Relaxed surfaces of IrV3O9 (C2/c)

Miller indices refer to the conventional cell with roughly a = 14.4 Å, b = 7.1 Å, c = 10.3 Å, beta = 126.2°. A slab's termination, or an adsorbate's site, needn't be the most stable one. Unless it was free, the lattice is the bulk crystal's, which may come from another functional.

A (100) slab with H2O added as an adsorbate (2 H, 4 Ir, 37 O and 12 V atoms), relaxed in r2SCAN with the first 37 atoms held:
55
Lattice="6.981 0 0 0 10.0523 0 0 0 25.9396" pbc="T T F"
O 4.655 4.558 6.116
O 2.573 9.489 6.232
Ir 2.415 1.241 6.811
O 3.536 2.538 6.868
O 3.472 7.157 7.118
V 4.839 4.035 7.583
V 2.558 8.35 7.582
O 0.992 0.623 7.928
O 6.034 2.683 7.855
O 0.913 7.62 7.884
O 5.935 5.401 8.183
V 6.865 1.553 8.876
O 3.555 4.251 8.858
V 0.053 6.496 8.899
O 3.367 9.069 9.013
O 5.773 0.463 9.709
O 1.208 5.489 9.709
O 0.752 2.375 10.041
O 6.228 7.401 10.041
V 2.792 4.945 10.265
V 4.189 9.971 10.265
O 3.216 1.203 10.717
O 3.765 6.229 10.717
O 2.617 3.84 11.511
O 4.364 8.866 11.511
Ir 1.745 2.065 11.72
Ir 5.236 7.091 11.72
O 0.874 0.291 11.929
O 6.107 5.317 11.929
O 0.275 2.927 12.723
O 6.706 7.953 12.723
V 6.282 4.212 13.174
V 0.699 9.238 13.174
O 2.738 1.755 13.399
O 4.243 6.781 13.399
O 4.698 3.667 13.73
O 2.283 8.693 13.73
O 6.869 0.106 14.434
V 3.516 2.697 14.558
O 0.103 4.778 14.594
V 3.458 7.674 14.55
O 2.462 3.817 15.307
O 4.647 8.545 15.411
O 4.422 1.569 15.567
O 2.657 6.561 15.649
O 0.049 6.866 15.597
V 1.349 5.34 15.785
V 6.049 0.816 15.885
O 6.977 2.018 16.296
Ir 6.127 8.08 16.585
O 1.081 5.074 17.332
O 6.067 9.82 17.345
H 0.804 6.681 17.995
O 0.471 7.601 18.134
H 1.233 8.191 18.171

A (100) slab with H2O added as an adsorbate (2 H, 4 Ir, 37 O and 12 V atoms), relaxed in r2SCAN with the first 37 atoms held:
55
Lattice="6.981 0 0 0 10.0523 0 0 0 25.9396" pbc="T T F"
O 4.655 4.558 6.116
O 2.573 9.489 6.232
Ir 2.415 1.241 6.811
O 3.536 2.538 6.868
O 3.472 7.157 7.118
V 4.839 4.035 7.583
V 2.558 8.35 7.582
O 0.992 0.623 7.928
O 6.034 2.683 7.855
O 0.913 7.62 7.884
O 5.935 5.401 8.183
V 6.865 1.553 8.876
O 3.555 4.251 8.858
V 0.053 6.496 8.899
O 3.367 9.069 9.013
O 5.773 0.463 9.709
O 1.208 5.489 9.709
O 0.752 2.375 10.041
O 6.228 7.401 10.041
V 2.792 4.945 10.265
V 4.189 9.971 10.265
O 3.216 1.203 10.717
O 3.765 6.229 10.717
O 2.617 3.84 11.511
O 4.364 8.866 11.511
Ir 1.745 2.065 11.72
Ir 5.236 7.091 11.72
O 0.874 0.291 11.929
O 6.107 5.317 11.929
O 0.275 2.927 12.723
O 6.706 7.953 12.723
V 6.282 4.212 13.174
V 0.699 9.238 13.174
O 2.738 1.755 13.399
O 4.243 6.781 13.399
O 4.698 3.667 13.73
O 2.283 8.693 13.73
O 6.909 0.034 14.501
V 3.62 2.57 14.548
O 0.102 4.923 14.582
V 3.314 7.557 14.552
O 2.308 6.387 15.438
O 4.499 1.408 15.479
O 2.533 3.541 15.519
V 1.429 4.917 15.746
O 4.213 8.452 15.673
V 6.158 0.783 15.919
O 0.042 2.043 16.324
O 5.212 6.243 16.652
Ir 5.538 7.917 16.974
O 6.265 9.67 17.249
O 0.901 4.995 17.253
H 0.276 6.347 18.05
O 6.93 7.227 18.382
H 0.713 7.816 18.423

A (100) slab with NH3 added as an adsorbate (3 H, 4 Ir, 1 N, 36 O and 12 V atoms), relaxed in r2SCAN with the first 37 atoms held:
56
Lattice="6.981 0 0 0 10.0523 0 0 0 25.9396" pbc="T T F"
O 4.655 4.558 6.116
O 2.573 9.489 6.232
Ir 2.415 1.241 6.811
O 3.536 2.538 6.868
O 3.472 7.157 7.118
V 4.839 4.035 7.583
V 2.558 8.35 7.582
O 0.992 0.623 7.928
O 6.034 2.683 7.855
O 0.913 7.62 7.884
O 5.935 5.401 8.183
V 6.865 1.553 8.876
O 3.555 4.251 8.858
V 0.053 6.496 8.899
O 3.367 9.069 9.013
O 5.773 0.463 9.709
O 1.208 5.489 9.709
O 0.752 2.375 10.041
O 6.228 7.401 10.041
V 2.792 4.945 10.265
V 4.189 9.971 10.265
O 3.216 1.203 10.717
O 3.765 6.229 10.717
O 2.617 3.84 11.511
O 4.364 8.866 11.511
Ir 1.745 2.065 11.72
Ir 5.236 7.091 11.72
O 0.874 0.291 11.929
O 6.107 5.317 11.929
O 0.275 2.927 12.723
O 6.706 7.953 12.723
V 6.282 4.212 13.174
V 0.699 9.238 13.174
O 2.738 1.755 13.399
O 4.243 6.781 13.399
O 4.698 3.667 13.73
O 2.283 8.693 13.73
O 6.843 0.112 14.402
V 3.514 2.703 14.556
O 0.086 4.794 14.599
V 3.466 7.677 14.553
O 2.465 3.833 15.289
O 4.658 8.541 15.404
O 4.426 1.596 15.582
O 0.158 6.934 15.578
O 2.692 6.576 15.683
V 1.346 5.354 15.772
V 6.032 0.792 15.894
O 0.047 1.939 16.308
Ir 6.254 8.202 16.523
O 1.048 5.032 17.288
O 5.953 9.849 17.406
H 1.683 7.922 17.529
N 0.755 7.927 17.948
H 0.639 7.022 18.398
H 0.698 8.673 18.634

A (100) slab with NH3 added as an adsorbate (3 H, 4 Ir, 1 N, 36 O and 12 V atoms), relaxed in r2SCAN with the first 37 atoms held:
56
Lattice="6.981 0 0 0 10.0523 0 0 0 25.9396" pbc="T T F"
O 4.655 4.558 6.116
O 2.573 9.489 6.232
Ir 2.415 1.241 6.811
O 3.536 2.538 6.868
O 3.472 7.157 7.118
V 4.839 4.035 7.583
V 2.558 8.35 7.582
O 0.992 0.623 7.928
O 6.034 2.683 7.855
O 0.913 7.62 7.884
O 5.935 5.401 8.183
V 6.865 1.553 8.876
O 3.555 4.251 8.858
V 0.053 6.496 8.899
O 3.367 9.069 9.013
O 5.773 0.463 9.709
O 1.208 5.489 9.709
O 0.752 2.375 10.041
O 6.228 7.401 10.041
V 2.792 4.945 10.265
V 4.189 9.971 10.265
O 3.216 1.203 10.717
O 3.765 6.229 10.717
O 2.617 3.84 11.511
O 4.364 8.866 11.511
Ir 1.745 2.065 11.72
Ir 5.236 7.091 11.72
O 0.874 0.291 11.929
O 6.107 5.317 11.929
O 0.275 2.927 12.723
O 6.706 7.953 12.723
V 6.282 4.212 13.174
V 0.699 9.238 13.174
O 2.738 1.755 13.399
O 4.243 6.781 13.399
O 4.698 3.667 13.73
O 2.283 8.693 13.73
O 6.92 0.028 14.506
V 3.603 2.584 14.543
V 3.324 7.539 14.55
O 0.057 4.987 14.566
O 4.473 1.4 15.421
O 2.368 6.313 15.401
O 2.579 3.555 15.58
V 1.386 4.885 15.738
O 4.372 8.165 15.804
V 6.178 0.931 15.856
O 0.016 2.268 16.173
H 4.428 5.749 16.74
O 0.808 5.039 17.209
O 6.061 10.01 17.228
Ir 5.551 8.092 17.285
H 5.9 5.533 17.49
N 5.033 6.081 17.486
H 4.553 5.924 18.366
O 6.726 7.771 18.493

A (100) slab (4 Ir, 36 O and 12 V atoms), relaxed in r2SCAN with the first 37 atoms held:
52
Lattice="6.981 0 0 0 10.0523 0 0 0 25.9396" pbc="T T F"
O 4.655 4.558 6.116
O 2.573 9.489 6.232
Ir 2.415 1.241 6.811
O 3.536 2.538 6.868
O 3.472 7.157 7.118
V 4.839 4.035 7.583
V 2.558 8.35 7.582
O 0.992 0.623 7.928
O 6.034 2.683 7.855
O 0.913 7.62 7.884
O 5.935 5.401 8.183
V 6.865 1.553 8.876
O 3.555 4.251 8.858
V 0.053 6.496 8.899
O 3.367 9.069 9.013
O 5.773 0.463 9.709
O 1.208 5.489 9.709
O 0.752 2.375 10.041
O 6.228 7.401 10.041
V 2.792 4.945 10.265
V 4.189 9.971 10.265
O 3.216 1.203 10.717
O 3.765 6.229 10.717
O 2.617 3.84 11.511
O 4.364 8.866 11.511
Ir 1.745 2.065 11.72
Ir 5.236 7.091 11.72
O 0.874 0.291 11.929
O 6.107 5.317 11.929
O 0.275 2.927 12.723
O 6.706 7.953 12.723
V 6.282 4.212 13.174
V 0.699 9.238 13.174
O 2.738 1.755 13.399
O 4.243 6.781 13.399
O 4.698 3.667 13.73
O 2.283 8.693 13.73
O 6.856 0.085 14.428
V 3.544 2.66 14.541
O 0.063 4.906 14.583
V 3.372 7.6 14.565
O 2.444 3.753 15.258
O 4.479 8.519 15.525
O 4.404 1.536 15.555
O 2.541 6.468 15.582
V 6.052 0.812 15.857
V 1.346 5.117 15.858
O 6.965 2.007 16.316
O 0.049 6.618 16.582
Ir 5.909 7.916 16.637
O 6.071 9.724 17.206
O 1.161 4.59 17.324

A (100) slab (4 Ir, 36 O and 12 V atoms), relaxed in HSE06+D4 with the first 37 atoms held:
52
Lattice="6.981 0 0 0 10.0523 0 0 0 25.9396" pbc="T T F"
O 4.655 4.558 6.116
O 2.573 9.489 6.232
Ir 2.415 1.241 6.811
O 3.536 2.538 6.868
O 3.472 7.157 7.118
V 4.839 4.035 7.583
V 2.558 8.35 7.582
O 0.992 0.623 7.928
O 6.034 2.683 7.855
O 0.913 7.62 7.884
O 5.935 5.401 8.183
V 6.865 1.553 8.876
O 3.555 4.251 8.858
V 0.053 6.496 8.899
O 3.367 9.069 9.013
O 5.773 0.463 9.709
O 1.208 5.489 9.709
O 0.752 2.375 10.041
O 6.228 7.401 10.041
V 2.792 4.945 10.265
V 4.189 9.971 10.265
O 3.216 1.203 10.717
O 3.765 6.229 10.717
O 2.617 3.84 11.511
O 4.364 8.866 11.511
Ir 1.745 2.065 11.72
Ir 5.236 7.091 11.72
O 0.874 0.291 11.929
O 6.107 5.317 11.929
O 0.275 2.927 12.723
O 6.706 7.953 12.723
V 6.282 4.212 13.174
V 0.699 9.238 13.174
O 2.738 1.755 13.399
O 4.243 6.781 13.399
O 4.698 3.667 13.73
O 2.283 8.693 13.73
O 6.86 0.075 14.413
V 3.542 2.66 14.509
V 3.373 7.597 14.534
O 0.065 4.889 14.565
O 2.45 3.755 15.213
O 4.408 1.553 15.509
O 2.533 6.466 15.534
O 4.451 8.506 15.483
V 6.038 0.803 15.825
V 1.367 5.115 15.808
O 6.944 1.971 16.307
O 0.023 6.59 16.516
Ir 5.884 7.87 16.601
O 6.024 9.71 17.121
O 1.203 4.609 17.26

A (100) slab with H2O added as an adsorbate (2 H, 4 Ir, 37 O and 12 V atoms), relaxed in HSE06+D4 with the first 37 atoms held:
55
Lattice="6.981 0 0 0 10.0523 0 0 0 25.9396" pbc="T T F"
O 4.655 4.558 6.116
O 2.573 9.489 6.232
Ir 2.415 1.241 6.811
O 3.536 2.538 6.868
O 3.472 7.157 7.118
V 4.839 4.035 7.583
V 2.558 8.35 7.582
O 0.992 0.623 7.928
O 6.034 2.683 7.855
O 0.913 7.62 7.884
O 5.935 5.401 8.183
V 6.865 1.553 8.876
O 3.555 4.251 8.858
V 0.053 6.496 8.899
O 3.367 9.069 9.013
O 5.773 0.463 9.709
O 1.208 5.489 9.709
O 0.752 2.375 10.041
O 6.228 7.401 10.041
V 2.792 4.945 10.265
V 4.189 9.971 10.265
O 3.216 1.203 10.717
O 3.765 6.229 10.717
O 2.617 3.84 11.511
O 4.364 8.866 11.511
Ir 1.745 2.065 11.72
Ir 5.236 7.091 11.72
O 0.874 0.291 11.929
O 6.107 5.317 11.929
O 0.275 2.927 12.723
O 6.706 7.953 12.723
V 6.282 4.212 13.174
V 0.699 9.238 13.174
O 2.738 1.755 13.399
O 4.243 6.781 13.399
O 4.698 3.667 13.73
O 2.283 8.693 13.73
O 6.865 0.096 14.427
V 3.506 2.701 14.53
V 3.45 7.659 14.524
O 0.104 4.749 14.586
O 2.474 3.812 15.264
O 4.605 8.486 15.418
O 4.422 1.58 15.531
O 2.627 6.54 15.588
O 0.021 6.83 15.602
V 6.052 0.861 15.829
V 1.319 5.353 15.751
O 6.954 2.06 16.238
Ir 6.107 8.037 16.599
O 6.115 9.832 17.229
O 1.103 5.051 17.277
H 0.846 6.701 17.986
O 0.473 7.598 18.119
H 1.2 8.226 18.177
